Relaxed structures: Fm-3m Pt(110) on P63/mcm Zr5Ge3(10-10)

4 cells of Pt(110) on 1 of Zr5Ge3(10-10), with [1-10] along [0001]; the film is strained by +2.4% and +0.5% in the plane and −1.5% along its normal. The learned potential PET-MAD placed the film on the substrate, for up to three pairs of terminations. DFT then relaxed up to 6 Å on each side of the interface, with the rest of the substrate held and the rest of the film rigid, and the same atoms of each slab alone.

The interface (12 Ge, 36 Pt and 20 Zr atoms), relaxed in r2SCAN+rVV10:
68
Lattice="5.5944 0 0 0 8.0616 0 0 0 38.4" pbc="T T F"
Ge 4.195 3.056 6.934
Ge 1.401 5.006 6.934
Zr 1.394 2.218 6.967
Zr 4.193 5.842 6.968
Zr 4.196 0.999 8.656
Zr 1.398 7.061 8.658
Zr 0 4.031 9.261
Zr 2.797 4.029 9.262
Ge 1.399 1.563 9.595
Ge 4.197 6.497 9.596
Ge 4.197 2.457 11.172
Ge 1.401 5.602 11.174
Zr 0 0 11.556
Zr 2.797 0 11.556
Zr 1.399 3.007 12.11
Zr 4.196 5.054 12.11
Ge 1.399 0.904 13.883
Zr 4.196 1.984 13.883
Zr 1.399 6.078 13.883
Ge 4.196 7.157 13.883
Zr 1.399 3.07 15.589
Zr 4.196 4.991 15.589
Zr 5.591 0.003 16.201
Zr 2.793 8.059 16.201
Ge 4.193 2.448 16.63
Ge 1.396 5.613 16.63
Ge 1.399 1.651 17.919
Ge 4.197 6.411 17.92
Zr 0.015 4.033 18.668
Zr 2.812 4.029 18.668
Zr 4.16 0.708 19.245
Zr 1.362 7.349 19.237
Pt 1.443 2.011 20.355
Pt 4.242 6.042 20.357
Pt 4.237 2.732 20.618
Pt 1.441 5.331 20.623
Pt 0.009 0.013 21.683
Pt 2.805 8.039 21.683
Pt 0.048 4.022 22.321
Pt 2.842 4.029 22.321
Pt 1.439 1.881 23.29
Pt 4.236 6.167 23.289
Pt 4.231 1.911 23.37
Pt 1.434 6.137 23.374
Pt 0.034 8.054 24.69
Pt 2.832 8.053 24.69
Pt 0.032 4.019 24.864
Pt 2.829 4.021 24.864
Pt 1.429 2.005 26.146
Pt 4.226 2.005 26.146
Pt 1.429 6.035 26.146
Pt 4.226 6.035 26.146
Pt 0.033 4.021 27.484
Pt 2.83 4.021 27.484
Pt 0.033 8.052 27.484
Pt 2.83 8.052 27.484
Pt 1.434 2.008 28.828
Pt 4.231 2.008 28.828
Pt 1.434 6.039 28.828
Pt 4.231 6.039 28.828
Pt 0.042 4.023 30.34
Pt 2.839 4.023 30.34
Pt 0.042 8.054 30.34
Pt 2.839 8.054 30.34
Pt 1.444 2.007 31.453
Pt 4.241 2.007 31.453
Pt 1.444 6.038 31.453
Pt 4.241 6.038 31.453

The slab of P63/mcm Zr5Ge3(10-10) alone (12 Ge and 20 Zr atoms), relaxed in r2SCAN+rVV10:
32
Lattice="5.5944 0 0 0 8.0616 0 0 0 25.6" pbc="T T F"
Zr 1.394 2.218 6.835
Ge 4.195 3.056 6.803
Ge 1.401 5.006 6.802
Zr 4.193 5.842 6.837
Zr 4.196 0.999 8.525
Zr 1.398 7.061 8.526
Zr 0 4.031 9.129
Zr 2.797 4.029 9.13
Ge 1.399 1.563 9.464
Ge 4.197 6.497 9.464
Ge 4.197 2.457 11.041
Ge 1.401 5.602 11.043
Zr 0 0 11.424
Zr 2.797 0 11.424
Zr 1.399 3.007 11.978
Zr 4.196 5.054 11.978
Ge 1.399 0.904 13.751
Zr 4.196 1.984 13.751
Zr 1.399 6.078 13.751
Ge 4.196 7.157 13.751
Zr 1.399 2.943 15.575
Zr 4.196 5.121 15.577
Zr 0 0 16.13
Zr 2.797 0 16.13
Ge 4.196 2.494 16.388
Ge 1.399 5.568 16.387
Zr 2.798 4.034 18.313
Zr 5.594 4.033 18.313
Ge 1.399 1.556 18.417
Ge 4.196 6.507 18.421
Zr 4.196 1.153 18.779
Zr 1.399 6.911 18.776

The strained slab of Fm-3m Pt(110) alone (36 Pt atoms), relaxed in r2SCAN+rVV10:
36
Lattice="5.5944 0 0 0 8.0616 0 0 0 24" pbc="T T F"
Pt 1.519 2.012 6.706
Pt 4.316 2.012 6.706
Pt 1.519 6.043 6.706
Pt 4.316 6.043 6.706
Pt 0.1 4.025 7.812
Pt 2.897 4.026 7.812
Pt 0.1 8.056 7.812
Pt 2.897 8.056 7.813
Pt 1.439 2.004 9.328
Pt 4.236 2.004 9.328
Pt 1.439 6.035 9.328
Pt 4.236 6.035 9.328
Pt 0.026 4.018 10.635
Pt 2.823 4.018 10.636
Pt 0.026 8.049 10.635
Pt 2.823 8.049 10.635
Pt 1.424 2.001 12.014
Pt 4.221 2.001 12.014
Pt 1.424 6.032 12.014
Pt 4.221 6.032 12.014
Pt 0.028 4.018 13.352
Pt 2.825 4.018 13.352
Pt 0.028 8.049 13.352
Pt 2.825 8.049 13.352
Pt 1.429 2.005 14.697
Pt 4.226 2.005 14.697
Pt 1.429 6.035 14.697
Pt 4.226 6.035 14.697
Pt 0.037 4.02 16.209
Pt 2.834 4.02 16.209
Pt 0.037 8.05 16.209
Pt 2.834 8.05 16.209
Pt 1.44 2.004 17.321
Pt 4.237 2.004 17.321
Pt 1.44 6.035 17.321
Pt 4.237 6.035 17.321

The interface (12 Ge, 36 Pt and 20 Zr atoms), relaxed in r2SCAN+rVV10:
68
Lattice="5.5944 0 0 0 8.0616 0 0 0 38.4" pbc="T T F"
Zr 4.196 1.087 7.096
Zr 1.399 6.982 7.095
Zr 2.801 4.033 7.493
Zr 5.593 4.032 7.492
Ge 1.402 1.574 7.752
Ge 4.201 6.493 7.756
Ge 4.196 2.502 9.48
Ge 1.4 5.562 9.481
Zr 0 0.003 9.779
Zr 2.797 0.001 9.78
Zr 1.398 2.999 10.387
Zr 4.195 5.065 10.388
Ge 1.399 0.904 12.142
Zr 4.196 1.984 12.142
Zr 1.399 6.078 12.142
Ge 4.196 7.157 12.142
Zr 1.399 3.007 13.915
Zr 4.196 5.054 13.915
Zr 0 0 14.463
Zr 2.797 0 14.462
Ge 4.196 2.45 14.87
Ge 1.399 5.612 14.87
Ge 1.399 1.586 16.375
Ge 4.196 6.475 16.375
Zr 0 4.03 16.788
Zr 2.797 4.031 16.788
Zr 4.196 0.934 17.439
Zr 1.399 7.127 17.439
Ge 4.197 3.02 19
Ge 1.399 5.042 19.002
Zr 1.399 2.101 19.105
Zr 4.197 5.959 19.105
Pt 5.592 0.001 20.013
Pt 2.796 8.06 20.012
Pt 0.001 4.029 20.749
Pt 2.798 4.029 20.749
Pt 1.399 1.861 21.825
Pt 4.196 1.863 21.797
Pt 1.399 6.195 21.796
Pt 4.197 6.197 21.825
Pt 0.001 8.059 23.216
Pt 2.799 8.059 23.216
Pt 0.003 4.028 23.352
Pt 2.8 4.027 23.352
Pt 1.401 1.986 24.637
Pt 4.198 1.988 24.609
Pt 1.401 6.066 24.608
Pt 4.198 6.068 24.636
Pt 0.003 4.027 26.016
Pt 2.8 4.027 26.016
Pt 0.003 8.058 26.016
Pt 2.8 8.058 26.016
Pt 1.404 2.013 27.354
Pt 4.202 2.013 27.354
Pt 1.404 6.044 27.354
Pt 4.202 6.044 27.354
Pt 0.008 0 28.699
Pt 2.805 0 28.699
Pt 0.008 4.03 28.699
Pt 2.805 4.03 28.699
Pt 1.413 2.015 30.211
Pt 4.211 2.015 30.211
Pt 1.413 6.045 30.211
Pt 4.211 6.045 30.211
Pt 0.019 4.03 31.323
Pt 2.816 4.03 31.323
Pt 0.019 8.061 31.323
Pt 2.816 8.061 31.323

The slab of P63/mcm Zr5Ge3(10-10) alone (12 Ge and 20 Zr atoms), relaxed in r2SCAN+rVV10:
32
Lattice="5.5944 0 0 0 8.0616 0 0 0 25.6" pbc="T T F"
Zr 4.196 1.087 6.803
Zr 1.399 6.982 6.802
Zr 2.801 4.033 7.2
Zr 5.593 4.032 7.199
Ge 1.402 1.574 7.459
Ge 4.201 6.493 7.463
Ge 4.196 2.502 9.188
Ge 1.4 5.562 9.188
Zr 0 0.003 9.486
Zr 2.797 0.001 9.487
Zr 1.398 2.999 10.094
Zr 4.195 5.065 10.096
Ge 1.399 0.904 11.849
Zr 4.196 1.984 11.849
Zr 1.399 6.078 11.849
Ge 4.196 7.157 11.849
Zr 1.399 3.007 13.622
Zr 4.196 5.054 13.622
Zr 0 0 14.177
Zr 2.797 0 14.177
Ge 4.195 2.461 14.561
Ge 1.398 5.601 14.561
Ge 1.398 1.554 16.136
Ge 4.196 6.507 16.136
Zr 0 4.031 16.5
Zr 2.797 4.031 16.501
Zr 4.196 1.025 17.09
Zr 1.399 7.036 17.09
Zr 1.4 2.17 18.763
Ge 4.197 3.109 18.83
Ge 1.398 4.953 18.83
Zr 4.195 5.892 18.763

The interface (12 Ge, 36 Pt and 20 Zr atoms), relaxed in r2SCAN+rVV10:
68
Lattice="5.5944 0 0 0 8.0616 0 0 0 38.4" pbc="T T F"
Ge 4.195 2.456 6.82
Ge 1.397 5.614 6.82
Zr 0 0.009 7.169
Zr 2.799 0.002 7.17
Zr 1.401 3.02 7.686
Zr 4.196 5.054 7.674
Ge 1.399 0.918 9.485
Zr 4.194 2.017 9.53
Zr 1.397 6.045 9.529
Ge 4.197 7.144 9.483
Zr 1.397 3.014 11.267
Zr 4.194 5.05 11.266
Zr 0 0 11.831
Zr 2.797 0 11.831
Ge 4.196 2.468 12.211
Ge 1.399 5.594 12.211
Ge 1.399 1.563 13.777
Ge 4.196 6.498 13.777
Zr 0 4.031 14.158
Zr 2.797 4.031 14.158
Zr 1.399 7.043 14.706
Zr 4.196 1.02 14.756
Zr 1.401 2.105 16.431
Zr 4.198 5.997 16.379
Ge 1.401 4.974 16.548
Ge 4.198 3.143 16.587
Zr 1.407 7.094 18.304
Zr 4.205 1.218 18.589
Ge 4.205 6.634 18.831
Ge 1.408 1.69 18.968
Zr 0.009 4.197 19.11
Zr 2.8 4.202 19.112
Pt 0.073 6.498 20.74
Pt 2.745 6.5 20.742
Pt 2.854 2.118 20.872
Pt 5.56 2.117 20.872
Pt 1.409 4.312 21.854
Pt 4.206 4.32 21.864
Pt 4.208 0.191 22.274
Pt 1.411 0.261 22.302
Pt 0.006 2.316 23.544
Pt 2.82 2.315 23.544
Pt 0.02 6.206 23.502
Pt 2.804 6.206 23.503
Pt 1.414 4.26 24.843
Pt 4.211 4.271 24.84
Pt 1.415 0.215 24.936
Pt 4.212 0.219 24.923
Pt 0.017 2.24 26.269
Pt 2.814 2.24 26.269
Pt 0.017 6.271 26.269
Pt 2.814 6.271 26.269
Pt 1.418 0.227 27.608
Pt 4.215 0.227 27.608
Pt 1.418 4.257 27.608
Pt 4.215 4.257 27.608
Pt 0.022 2.244 28.952
Pt 2.819 2.244 28.952
Pt 0.022 6.275 28.952
Pt 2.819 6.275 28.952
Pt 1.427 0.228 30.464
Pt 4.224 0.228 30.464
Pt 1.427 4.259 30.464
Pt 4.224 4.259 30.464
Pt 0.032 2.243 31.576
Pt 2.829 2.243 31.576
Pt 0.032 6.274 31.576
Pt 2.829 6.274 31.576

The slab of P63/mcm Zr5Ge3(10-10) alone (12 Ge and 20 Zr atoms), relaxed in r2SCAN+rVV10:
32
Lattice="5.5944 0 0 0 8.0616 0 0 0 25.6" pbc="T T F"
Ge 4.195 2.456 6.623
Ge 1.397 5.614 6.622
Zr 0 0.009 6.972
Zr 2.799 0.002 6.972
Zr 1.401 3.02 7.489
Zr 4.196 5.054 7.476
Ge 1.399 0.918 9.287
Zr 4.194 2.017 9.332
Zr 1.397 6.045 9.332
Ge 4.197 7.144 9.286
Zr 1.397 3.014 11.07
Zr 4.194 5.05 11.069
Zr 0 0 11.633
Zr 2.797 0 11.633
Ge 4.196 2.468 12.014
Ge 1.399 5.594 12.014
Ge 1.399 1.563 13.58
Ge 4.196 6.498 13.58
Zr 0 4.031 13.96
Zr 2.797 4.031 13.96
Zr 4.196 1.019 14.512
Zr 1.399 7.043 14.509
Zr 1.398 2.062 16.264
Ge 4.195 3.092 16.303
Ge 1.399 4.974 16.303
Zr 4.195 6.003 16.265
Zr 4.194 1.007 18.101
Zr 1.397 7.061 18.101
Zr 0 4.035 18.598
Zr 2.796 4.032 18.599
Ge 1.396 1.598 18.99
Ge 4.194 6.471 18.989
